Relaxed structures: amorphous SiO2/HfO2 with an oxide layer of 75% Tc and 25% Ti

Each slab has the added oxide between SiO2 below and HfO2 above. Learned potentials melted, quenched and relaxed it. DFT then relaxed only its middle, for up to 12 steps.

A slab (Hf24O121Si24Tc6Ti2), relaxed in r2SCAN:
177
Lattice="10.5 0 0 0 10.5 0 0 0 32" pbc="T T F"
O 7.371 4.934 5.51
O 4.651 5.591 5.482
O 2.756 3.813 5.718
O 6.246 7.569 5.696
O 1.428 1.684 5.757
O 9.384 2.866 5.751
O 9.777 0.232 6.021
Si 6.162 5.963 5.999
O 4.251 1.66 6.184
Si 10.389 1.69 6.325
Si 8.045 3.649 6.338
Si 3.29 5.213 6.3
O 2.093 6.323 6.312
O 6.211 10.37 6.322
Si 2.782 2.344 6.406
O 6.855 2.518 6.361
O 8.3 8.687 6.47
Si 6.706 8.83 6.642
O 0.492 8.458 6.66
Si 5.757 1.38 6.797
Si 9.676 9.382 6.905
Si 1.117 7.121 7.351
O 6.214 5.723 7.604
O 8.59 4.231 7.778
O 3.717 4.89 7.83
O 10.267 6.33 7.837
O 10.495 1.789 7.957
O 2.528 2.356 8.024
O 6.161 8.542 8.139
O 5.701 1.542 8.41
O 9.468 9.701 8.476
O 0.676 4.146 8.642
Si 9.78 4.975 8.603
Si 5.046 5.304 8.636
O 2.06 7.514 8.622
Si 1.121 2.605 8.798
O 5.381 3.958 9.479
Si 6.206 7.959 9.631
O 5.309 6.561 9.691
Si 5.448 2.373 9.77
Si 9.186 9.014 9.89
O 7.83 8.053 9.995
O 9.349 5.258 10.131
Si 1.494 7.476 10.186
O 1.129 2.088 10.31
O 0.097 8.32 10.264
O 4.098 1.843 10.514
O 5.341 8.919 10.63
O 1.146 6.043 10.81
O 6.648 2.116 10.856
O 8.972 10.265 10.883
O 2.729 8.115 11.005
Si 10.237 5.415 11.551
Si 4.052 8.767 11.613
Si 0.947 2.464 11.878
Si 3.759 1.33 12.016
O 0.56 4.009 12.058
O 3.582 10.23 12.109
Si 9.183 0.287 12.382
O 10.291 1.465 12.491
Si 6.636 1.883 12.463
O 8.858 4.917 12.477
O 10.079 6.917 12.512
O 2.407 2.07 12.557
O 7.703 0.742 12.887
O 5.092 1.632 12.926
O 4.579 7.849 12.88
O 7.513 7.936 13.066
O 6.312 5.622 13.248
Si 9.124 7.957 13.246
O 7.132 3.159 13.294
Si 7.598 4.662 13.329
O 9.649 9.482 13.262
Ti 5.965 7.322 13.865
O 9.097 7.484 14.9
O 5.874 9.138 14.94
O 8.122 4.946 15.009
O 0.393 5.046 15.03
O 3.192 4.676 15.319
O 3.233 7.851 15.483
O 1.351 9.845 15.521
Tc 9.633 5.935 15.633
O 5.785 3.09 15.658
O 5.657 6.424 15.679
O 4.175 0.898 15.774
Hf 3.898 3.01 16.228
Tc 5.473 10.26 16.207
Ti 3.85 6.005 16.298
O 0.579 7.328 16.378
Tc 1.865 8.499 16.359
Hf 6.541 4.596 16.532
O 6.846 0.608 16.645
O 9.641 2.655 16.724
O 1.792 2.709 16.788
O 4.685 4.645 17.334
O 9.334 5.682 17.264
O 4.971 9.37 17.544
O 2.801 6.479 17.715
Tc 0.392 2.385 17.807
O 2.279 9.033 17.946
O 7.476 3.958 18.09
O 0.371 0.756 18.153
O 3.992 2.274 18.19
O 10.047 3.29 19.246
O 6.739 7.888 19.236
O 1.846 3.012 19.323
Hf 2.136 7.26 19.465
O 0.422 8.043 19.614
Tc 3.64 2.749 19.852
Hf 8.05 3.889 19.995
O 4.328 4.261 20.009
O 4.618 1.538 20.616
O 6.644 5.071 20.584
O 1.835 5.637 20.658
O 1.903 0.219 20.889
Hf 0.75 3.91 20.933
O 9.464 5.053 20.948
Tc 6.632 8.245 20.867
O 9.391 10.359 20.944
O 6.133 9.877 21.056
O 7.932 2.322 21.202
O 2.69 8.008 21.217
Hf 0.519 9.327 21.186
O 2.657 2.982 21.565
O 5.445 7.258 21.61
O 8.155 7.862 21.665
O 0.242 2.467 22.194
Hf 5.734 5.036 22.32
Hf 9.133 1.163 22.357
Hf 5.707 1.194 22.492
Hf 2.084 1.257 22.514
O 5.588 3.116 22.467
Hf 2.163 6.571 22.538
O 0.329 7.721 22.486
Hf 9.329 6.324 22.553
O 3.933 0.418 23.023
O 0.57 5.222 22.973
O 3.828 5.486 22.972
O 0.465 0.035 23.056
O 7.428 0.318 23.092
O 7.558 5.396 23.086
O 2.207 1.362 24.69
O 5.701 1.36 24.684
O 9.21 1.363 24.682
O 2.207 6.61 24.686
O 5.705 6.611 24.686
O 9.208 6.614 24.684
O 2.205 4.088 24.88
O 5.702 4.09 24.875
O 9.204 4.091 24.877
O 2.208 9.337 24.878
O 5.703 9.339 24.882
O 9.207 9.343 24.878
Hf 0.454 5.208 25.17
Hf 3.954 5.209 25.171
Hf 7.454 5.208 25.169
Hf 0.458 10.459 25.171
Hf 3.955 10.458 25.175
Hf 7.455 10.457 25.169
Hf 2.205 2.624 26.272
Hf 5.703 2.623 26.265
Hf 9.205 2.622 26.265
Hf 2.205 7.873 26.269
Hf 5.705 7.872 26.27
Hf 9.206 7.875 26.266
O 0.455 1.334 26.641
O 3.956 1.335 26.644
O 7.456 1.333 26.635
O 0.456 6.585 26.638
O 3.954 6.583 26.641
O 7.456 6.584 26.638
O 0.452 3.774 26.695
O 3.955 3.776 26.697
O 7.452 3.773 26.691
O 0.456 9.026 26.696
O 3.954 9.025 26.702
O 7.455 9.024 26.695

A slab (Hf24O121Si24Tc6Ti2), relaxed in r2SCAN:
177
Lattice="10.5 0 0 0 10.5 0 0 0 32" pbc="T T F"
O 0.847 8.879 5.34
O 0.932 1.259 5.556
O 0.265 6.257 5.667
O 2.784 7.264 5.683
Si 1.23 7.497 6.111
Si 0.783 10.255 6.192
O 1.045 3.868 6.261
O 8.918 4.305 6.33
O 5.348 8.243 6.293
O 4.71 5.647 6.42
Si 4.135 7.156 6.54
Si 10.377 4.962 6.574
Si 1.398 2.364 6.685
O 9.794 10.191 6.788
O 8.168 1.87 6.911
O 2.973 2.084 6.987
O 4.761 0.127 7.077
O 6.418 3.913 7.108
O 2.071 10.156 7.21
Si 7.937 3.423 7.285
O 7.31 9.97 7.293
Si 5.804 9.42 7.361
Si 8.584 0.428 7.535
Si 3.33 0.616 7.616
Si 5.347 4.935 7.736
O 1.03 7.616 7.74
O 0.608 2.029 8.066
O 10.328 5.417 8.137
O 3.703 7.353 8.098
O 4.253 4.157 8.645
O 5.888 6.121 8.758
O 8.192 3.64 8.858
Si 0.256 6.779 8.905
O 5.713 8.797 8.865
O 9.165 0.664 9.057
O 3.46 0.611 9.224
Si 4.938 7.411 9.155
Si 0.037 1.523 9.494
O 9.402 7.467 9.564
O 1.262 6.473 10.103
Si 4.373 3.818 10.238
Si 7.54 3.151 10.321
O 1.217 0.786 10.375
O 10.307 2.807 10.445
O 5.94 3.393 10.399
Si 2.805 1.159 10.568
O 3.227 2.731 10.62
O 4.252 7.526 10.58
O 7.668 1.583 10.821
Si 8.87 7.833 11.08
O 8.351 9.377 11.116
O 4.098 5.038 11.257
O 8.362 4.04 11.415
O 7.58 6.934 11.598
Si 7.687 0.229 11.742
Si 0.92 6.433 11.692
Si 9.913 3.661 11.765
Si 3.906 6.547 11.812
O 3.492 0.463 11.866
O 0.361 4.94 12.008
O 10.201 7.495 12
O 6.133 10.447 12.148
O 2.376 6.78 12.322
Si 4.812 0.615 12.811
O 5.11 6.974 12.833
Si 6.67 6.512 12.895
O 8.603 0.512 13.055
O 9.98 2.765 13.113
O 5.091 2.183 13.156
O 6.518 4.913 13.185
Si 9.006 1.792 13.961
Ti 6.104 3.396 14.075
O 3.256 5.25 14.202
O 7.448 7.189 14.177
O 4.504 10.294 14.206
O 7.62 2.55 14.314
O 2.436 8.322 14.624
O 1.855 0.458 14.919
O 10.011 6.104 14.896
Tc 3.014 9.785 15.195
O 9.685 1.36 15.361
Tc 8.472 6.389 15.512
O 5.123 3.831 15.621
Tc 4.088 5.319 15.66
O 5.076 6.673 15.69
O 7.748 4.917 15.907
O 0.008 9.551 16.552
Tc 9.377 0.25 16.831
O 7.901 9.983 16.763
O 2.95 5.449 16.926
O 8.579 7.353 16.87
O 3.32 9.615 16.858
O 7.623 2.114 17.171
O 2.024 2.304 17.25
O 4.254 1.29 18.346
O 6.031 4.039 18.332
O 9.716 0.818 18.412
O 1.572 7.683 18.413
Tc 7.248 2.927 18.634
Tc 2.865 2.226 18.707
O 0.901 4.7 18.798
O 3.408 3.875 18.865
O 1.887 0.294 18.987
O 4.012 7.716 18.985
Ti 2.583 9.009 19.036
O 8.648 3.803 19.105
Hf 2.47 5.93 19.059
O 6.753 1.716 19.811
O 1.531 2.406 20.119
Hf 0.392 0.569 20.471
Hf 0.057 4.188 20.463
O 1.386 9.018 20.619
O 3.774 5.907 20.7
O 1.309 6.174 20.734
O 3.824 9.553 20.706
O 3.966 2.087 20.752
Hf 4.977 7.655 20.847
O 9.424 9.449 20.797
O 9.681 2.234 20.861
O 9.335 5.871 20.859
Hf 5.256 0.592 21.148
O 6.352 9.28 21.05
Hf 10.436 7.625 21.295
O 6.535 6.681 21.431
O 7.039 3.879 21.762
O 1.431 4.064 22.045
O 1.516 0.66 22.143
Hf 2.722 2.476 22.24
Hf 8.234 2.403 22.327
Hf 7.896 5.582 22.271
Hf 2.619 5.769 22.347
Hf 8.007 9.574 22.281
O 6.802 0.876 22.368
Hf 2.561 9.37 22.37
O 3.965 7.684 22.666
O 4.03 0.536 22.817
O 9.259 0.561 22.849
O 1.325 7.67 22.752
O 8.984 7.694 22.754
O 3.819 4.127 22.852
O 9.327 4.081 22.863
O 2.79 2.373 24.445
O 8.038 2.371 24.442
O 2.785 5.865 24.447
O 8.035 5.865 24.449
O 2.789 9.364 24.448
O 8.037 9.362 24.447
O 0.063 2.367 24.642
O 5.314 2.366 24.637
O 5.312 5.865 24.644
O 0.063 9.364 24.645
O 5.313 9.365 24.642
O 0.061 5.866 24.651
Hf 4.201 0.616 24.931
Hf 9.451 0.616 24.929
Hf 4.197 4.115 24.93
Hf 9.448 4.116 24.934
Hf 4.198 7.613 24.931
Hf 9.448 7.615 24.937
Hf 1.535 2.366 26.029
Hf 6.785 2.366 26.026
Hf 1.534 5.864 26.034
Hf 6.783 5.864 26.032
Hf 1.534 9.364 26.032
Hf 6.783 9.364 26.03
O 2.828 0.618 26.401
O 8.077 0.618 26.396
O 2.826 4.115 26.404
O 8.077 4.114 26.406
O 2.825 7.615 26.402
O 8.075 7.615 26.407
O 0.388 0.617 26.455
O 5.638 0.618 26.455
O 0.386 4.114 26.461
O 5.636 4.114 26.455
O 0.385 7.618 26.465
O 5.635 7.616 26.458
